Relaxed structures from a DFT study of gaseous CMe; name: methylcarbon

They can include metastable forms and fragments. An ion may have rearranged or come apart. Learned potentials proposed many of the starting structures.

The neutral form of CMe (2 C and 3 H atoms, doublet), relaxed in ωB97X-D3(BJ):
5
pbc="F F F"
C 0.763 -0.152 1.13
C -0.007 0.081 -0.066
H -0.512 -0.913 -0.051
H -0.797 0.842 -0.004
H 0.553 0.142 -1.009

The cation of CMe (2 C and 3 H atoms, charge +1, singlet), relaxed in ωB97X-D3(BJ):
5
pbc="F F F"
C 0.756 -0.07 1.044
C -0.04 0.004 -0.054
H -0.599 -0.958 -0.136
H -0.737 0.864 0.086
H 0.62 0.161 -0.94

The anion of CMe (2 C and 3 H atoms, charge -1, triplet), relaxed in ωB97X-D3(BJ):
5
pbc="F F F"
C 0.494 0.073 -1.388
C -0.014 -0.002 0.039
H 0.728 -0.434 0.744
H -0.283 0.991 0.459
H -0.926 -0.628 0.145
